Relaxed structures from a DFT study of interstitial O in a stack of monoclinic HfO2(010) between W(110) electrodes

They can include metastable forms and reference structures, such as a clean host or a free molecule. Learned potentials proposed many of the starting structures, and made any amorphous part.

A periodic cell (Hf56O113W75), relaxed in r2SCAN:
244
Lattice="10.59 0 0 -1.6816 10.0883 0 0.0803 -0.7164 30.0287" pbc="T T T"
W 0.278 0.759 0.011
W 5.563 2.214 0.041
W 8.523 5.594 0.046
W 6.12 7.576 0.029
W 0.976 8.887 0.014
W 5.952 4.944 0.052
W 0.748 6.232 0.13
W 3.467 6.899 0.141
W 3.214 4.269 0.191
W 6.872 1.178 2.15
W 4.148 0.5 2.189
W 9.592 1.857 2.188
W 1.705 2.522 2.202
W 4.419 3.19 2.224
W 7.139 3.872 2.213
W -0.739 4.538 2.227
W 7.408 6.578 2.238
W 4.941 8.596 2.221
W 7.663 9.257 2.204
W -0.226 9.934 2.21
W 1.954 5.206 2.265
W 4.698 5.895 2.3
W -0.501 7.243 2.256
W 2.225 7.924 2.259
W 8.113 0.178 4.422
W 0.228 0.855 4.448
W 2.937 1.522 4.448
W 5.656 2.187 4.435
W 8.364 2.856 4.436
W 6.174 7.577 4.447
W 3.709 9.596 4.438
W 0.48 3.538 4.467
W 3.186 4.2 4.494
W 5.915 4.876 4.459
W 8.624 5.551 4.469
W 0.734 6.24 4.492
W 3.446 6.9 4.475
W 8.88 8.25 4.463
W 0.979 8.927 4.459
W 6.869 1.18 6.634
W 4.965 8.596 6.647
W 4.153 0.519 6.666
W 9.604 1.836 6.66
W 4.415 3.204 6.704
W 7.142 3.87 6.686
W -0.713 4.556 6.718
W 1.941 5.196 6.724
W 4.693 5.899 6.67
W 7.422 6.551 6.695
W -0.503 7.21 6.726
W 2.216 7.914 6.69
W 7.639 9.233 6.671
W -0.234 9.921 6.696
W 1.691 2.532 6.766
W 8.389 2.892 8.734
W 3.386 6.923 8.743
W 3.711 9.608 8.799
W 8.079 0.191 8.929
W 0.078 0.774 8.874
W 2.989 1.533 8.93
W 5.675 2.156 8.907
W 3.239 4.262 8.865
W 5.943 4.893 8.883
W 6.134 7.548 8.862
W 0.89 8.952 8.883
W 0.675 6.255 8.998
W 8.845 8.208 8.984
W 0.519 3.522 9.123
W 8.605 5.499 9.069
O 2.323 3.074 10.308
O 2.63 0.158 10.619
O 0.102 1.898 10.568
O 4.555 4.772 10.563
O 5.557 7.517 10.84
O 3.625 9.491 10.816
O 7.962 0.065 10.892
O 5.898 2.372 11.018
Hf 7.304 8.503 11.45
Hf 7.812 3.458 11.529
Hf 3.972 2.936 11.602
Hf 1.953 8.648 11.56
Hf 0.122 5.718 11.928
Hf 0.991 0.743 11.954
Hf 5.433 5.922 12.043
Hf 6.346 0.558 12.098
O 1.81 6.847 12.501
O 2.648 1.788 12.678
O 7.922 1.851 12.739
O 7.146 6.864 12.703
O 9.215 4.402 12.792
O 8.506 9.502 12.889
O 3.991 4.418 13.04
O 6.596 4.409 13
O 1.222 4.498 13.114
O 0.559 9.372 13.078
O 3.163 9.494 13.186
O 5.143 1.927 13.293
O -0.806 6.865 13.321
O 5.836 9.4 13.268
O 0.067 1.797 13.447
O 4.406 6.896 13.435
Hf 8.939 0.723 14.136
Hf 2.692 5.771 14.064
Hf 8.097 5.758 14.081
Hf 3.566 0.723 14.188
Hf 0.09 3.502 14.543
Hf -0.765 8.536 14.534
Hf 5.338 3.553 14.612
Hf 4.497 8.562 14.648
O 8.933 2.464 15.22
O 2.727 7.495 15.22
O 8.1 7.492 15.194
O 3.648 2.464 15.279
O 6.792 4.891 15.548
O 2.308 -0.156 15.604
O 10.284 -0.158 15.628
O 1.508 4.894 15.609
O 9.448 4.908 15.602
O 4.962 -0.131 15.729
O 7.644 -0.126 15.673
O 4.135 4.923 15.668
O 6.283 2.431 15.998
O 0.982 2.458 16.029
O 0.121 7.487 16.02
O 5.436 7.488 16.061
Hf 2.702 3.522 16.737
Hf 8.003 3.5 16.694
Hf 1.853 8.543 16.739
Hf 7.179 8.543 16.708
Hf 0.122 5.755 17.137
Hf 0.954 0.726 17.153
Hf 6.269 0.719 17.177
Hf 5.411 5.77 17.17
O 2.681 1.767 17.814
O 7.988 1.787 17.817
O 1.848 6.81 17.816
O 7.167 6.799 17.797
O 9.281 4.377 18.149
O 3.981 4.384 18.189
O 6.627 4.364 18.232
O 0.49 9.412 18.249
O 3.146 9.409 18.209
O 8.445 9.42 18.163
O 1.332 4.374 18.265
O 5.8 9.408 18.263
O 0.043 1.775 18.626
O 5.333 1.782 18.625
O -0.776 6.799 18.63
O 4.5 6.817 18.635
Hf 3.606 0.725 19.307
Hf 8.898 0.716 19.306
Hf 8.064 5.745 19.297
Hf 2.761 5.769 19.324
Hf 0.047 3.503 19.748
Hf 5.344 3.512 19.738
Hf -0.777 8.527 19.738
Hf 4.515 8.556 19.751
O 3.607 2.463 20.389
O 8.897 2.458 20.387
O 2.777 7.494 20.422
O 8.078 7.477 20.373
O 7.618 -0.158 20.748
O 6.771 4.89 20.748
O 2.326 -0.164 20.756
O 10.261 -0.167 20.838
O 1.474 4.903 20.778
O 4.966 -0.144 20.853
O 4.125 4.894 20.852
O 9.414 4.884 20.878
O 0.957 2.443 21.197
O 6.264 2.443 21.19
O 0.121 7.489 21.235
O 5.447 7.464 21.189
Hf 2.676 3.507 21.892
Hf 7.967 3.499 21.89
Hf 7.162 8.518 21.871
Hf 1.854 8.56 21.906
Hf 0.964 0.694 22.313
Hf 6.22 0.742 22.336
Hf 5.384 5.774 22.344
Hf 0.111 5.76 22.368
O 2.67 1.776 22.951
O 7.975 1.751 22.971
O 7.15 6.803 23.029
O 1.831 6.856 23.049
O 5.778 9.339 23.295
O 6.578 4.349 23.378
O 9.24 4.328 23.422
O 1.31 4.358 23.44
O 3.921 4.413 23.363
O 8.473 9.328 23.368
O 0.496 9.419 23.423
O 3.137 9.422 23.37
O 0.064 1.731 23.772
O 5.268 1.837 23.752
O 4.438 6.838 23.798
O -0.726 6.77 23.882
Hf 8.881 0.602 24.375
Hf 3.569 0.772 24.488
Hf 8.042 5.707 24.49
Hf 2.729 5.754 24.492
Hf 5.285 3.564 24.925
Hf 4.52 8.616 24.873
Hf -0.027 3.411 24.955
Hf -0.695 8.562 25.012
O 7.396 0.016 25.632
O 3.522 2.498 25.643
O 9.088 2.137 25.659
O 6.655 4.971 25.848
O 8.413 7.245 25.756
O 2.367 -0.142 25.904
O 4.943 -0.067 25.904
O 1.331 4.927 25.918
O 2.994 7.39 25.945
O 4.003 4.938 26.013
O 10.142 -0.386 26.085
O 6.354 2.47 26.206
O 9.255 4.632 26.195
O 5.734 7.527 26.244
O 0.85 2.42 26.544
O 0.413 7.576 26.524
Hf 2.515 3.602 27.055
Hf 1.942 8.927 27.172
Hf 6.405 0.729 27.334
Hf 7.371 7.99 27.33
Hf 9.971 1.204 27.377
Hf 7.421 3.877 27.377
Hf -0.178 5.877 27.376
Hf 4.396 6.574 27.464
O 8.216 -0.33 27.925
O 3.976 8.685 27.885
O 8.225 2.074 27.962
O 8.6 6.387 28.212
O 4.421 0.774 28.331
O 0.82 4.396 28.395
O 3.47 4.89 28.45
O 5.889 2.966 28.531
O 2.374 2.412 28.791
W 8.204 -0.564 29.932
W 3.051 0.733 29.888
W 3.774 8.755 29.906
W 8.539 2.226 29.992
W 0.544 2.79 29.961
W 8.986 7.513 30.005
